Relaxed surfaces of Zn2MgO3 (R3m)

Miller indices refer to the conventional cell with roughly a = 3.2 Å, c = 23.4 Å. A slab's termination, or an adsorbate's site, needn't be the most stable one. Unless it was free, the lattice is the bulk crystal's, which may come from another functional.

A (11-20) slab (7 Mg, 21 O and 14 Zn atoms), relaxed in r2SCAN:
42
Lattice="5.6183 0 0 1.8728 7.7742 0 0 0 24.0512" pbc="T T F"
O 5.653 1.972 7.162
O 1.891 4.524 7.18
Mg 5.74 5.195 7.227
O 5.591 7.073 7.174
Zn 5.353 0.145 7.408
Zn 1.74 2.689 7.433
Mg 2.839 5.171 8.731
Zn 4.652 7.724 8.741
O 2.857 1.935 8.807
Zn 4.7 2.611 8.754
O 4.708 4.575 8.754
O 2.778 7.14 8.777
Zn 5.608 0 10.426
O 5.646 1.988 10.4
Zn 1.906 2.6 10.424
O 1.914 4.574 10.389
Mg 5.648 5.146 10.396
O 5.615 7.122 10.4
O 2.845 1.969 12.026
Zn 4.714 2.601 12.026
O 4.713 4.575 12.026
Mg 2.837 5.153 12.026
O 2.815 7.131 12.026
Zn 4.695 7.756 12.026
Zn 5.608 0 13.626
Zn 1.906 2.6 13.627
O 5.646 1.988 13.652
O 1.914 4.574 13.662
Mg 5.648 5.146 13.655
O 5.615 7.122 13.652
O 2.857 1.935 15.244
Zn 4.7 2.611 15.297
O 4.708 4.575 15.297
Mg 2.839 5.171 15.321
O 2.778 7.14 15.275
Zn 4.652 7.724 15.31
Zn 5.353 0.145 16.643
Zn 1.74 2.689 16.619
Mg 5.74 5.195 16.825
O 5.653 1.972 16.889
O 1.891 4.524 16.871
O 5.591 7.073 16.877

A (10-14) slab (5 Mg, 15 O and 10 Zn atoms), relaxed in r2SCAN with the first 12 atoms held:
30
Lattice="3.2437 0 0 0 8.6294 0 0 0 27.2533" pbc="T T F"
O 0 5.751 11.644
O 1.622 3.006 11.927
O 0 0.237 12.222
Zn 0 3.972 12.501
Zn 1.622 1.219 12.788
Mg 0 7.086 13.08
O 1.622 6.971 14.175
O 0 4.225 14.458
O 1.622 1.457 14.752
Zn 1.622 5.191 15.032
Zn 0 2.438 15.319
Mg 1.622 8.305 15.61
O 0 6.148 7.27
Zn 1.622 6.893 7.858
Mg 0 4.464 8.224
O 1.622 4.486 9.189
O 0 1.859 9.325
O 1.622 7.648 9.659
Zn 1.622 2.61 10.002
Zn 0 0.086 10.16
Mg 1.622 5.883 10.593
O 0 8.185 16.682
O 1.622 5.43 16.99
O 0 2.673 17.329
Zn 1.622 3.633 17.595
Zn 0 6.444 17.617
Mg 0 0.863 18.252
O 1.622 0.638 19.189
O 0 6.528 19.536
Zn 1.622 7.482 19.772

A (10-11) slab (5 Mg, 15 O and 10 Zn atoms), relaxed in r2SCAN with the first 10 atoms held:
30
Lattice="3.2437 0 0 -1.6219 7.8304 0 0 0 26.9476" pbc="T T F"
O 0 4.995 11.184
Zn 0 3.034 11.421
O 0 7.756 12.738
Mg 0 5.793 12.974
O 0 2.641 13.354
Zn 0 0.671 13.591
O 1.622 5.33 13.973
Zn 1.622 3.37 14.21
O 0 0.262 15.527
Mg 1.622 6.129 15.763
O 0 7.012 7.275
Mg 0 5.168 7.598
Zn 0 0.054 7.814
O 0 1.964 7.878
O 1.622 4.588 8.418
Zn 1.622 2.59 8.628
O 1.622 7.409 9.965
Mg 1.622 5.473 10.187
O 1.622 2.308 10.643
Zn 1.622 0.329 10.709
O 1.622 2.988 16.223
Zn 1.622 1.014 16.253
O 0 5.699 16.808
Zn 0 3.773 16.96
O 1.622 0.628 18.29
Mg 0 6.526 18.63
Zn 0 1.414 18.826
O 0 3.293 19.072
Zn 1.622 4.227 19.534
O 1.622 6.052 19.519

A (01-12) slab (10 Mg, 30 O and 20 Zn atoms), relaxed in r2SCAN with the first 24 atoms held:
60
Lattice="6.4875 0 0 0 7.9966 0 0 0 27.9752" pbc="T T F"
Zn 0 1.655 11.411
Zn 3.244 1.655 11.411
O 1.622 6.279 11.562
O 4.866 6.279 11.562
O 0 3.575 11.874
O 3.244 3.575 11.874
Zn 0 6.68 12.622
Zn 3.244 6.68 12.622
O 0 0.612 13.087
O 3.244 0.612 13.087
Mg 0 3.699 13.83
Mg 3.244 3.699 13.83
Zn 1.622 0.997 14.143
Zn 4.866 0.997 14.143
O 0 5.621 14.293
O 3.244 5.621 14.293
O 1.622 2.917 14.605
O 4.866 2.917 14.605
Zn 1.622 6.022 15.353
Zn 4.866 6.022 15.353
O 1.622 7.951 15.818
O 4.866 7.951 15.818
Mg 1.622 3.041 16.561
Mg 4.866 3.041 16.561
O 3.244 2.921 7.603
O 0 2.21 7.662
Zn 0 0.474 7.936
Mg 3.244 4.795 8.403
Mg 0 4.988 8.512
Zn 1.743 2.425 8.62
Zn 4.744 2.425 8.621
O 0 6.895 8.74
O 3.244 6.739 8.757
O 1.564 4.327 9.252
O 4.923 4.327 9.252
Zn 1.778 7.268 9.855
Zn 4.71 7.268 9.855
O 1.623 1.24 10.278
O 4.865 1.24 10.278
Mg 1.618 4.37 11.154
Mg 4.869 4.37 11.154
Zn 0.002 0.392 16.842
Zn 3.242 0.392 16.842
O 1.622 4.963 16.988
O 4.865 4.961 17.006
O 0.01 2.276 17.352
O 3.234 2.276 17.352
Zn 0.028 5.318 18.066
Zn 3.216 5.318 18.066
O 3.282 7.249 18.507
O 6.449 7.249 18.507
Zn 4.866 0.044 19.281
Zn 1.622 7.807 19.309
Mg 0.096 2.443 19.406
Mg 3.147 2.443 19.406
O 0.088 4.382 19.768
O 3.155 4.382 19.768
O 4.866 1.754 19.944
O 1.622 1.493 19.997
Zn 4.865 4.467 20.201
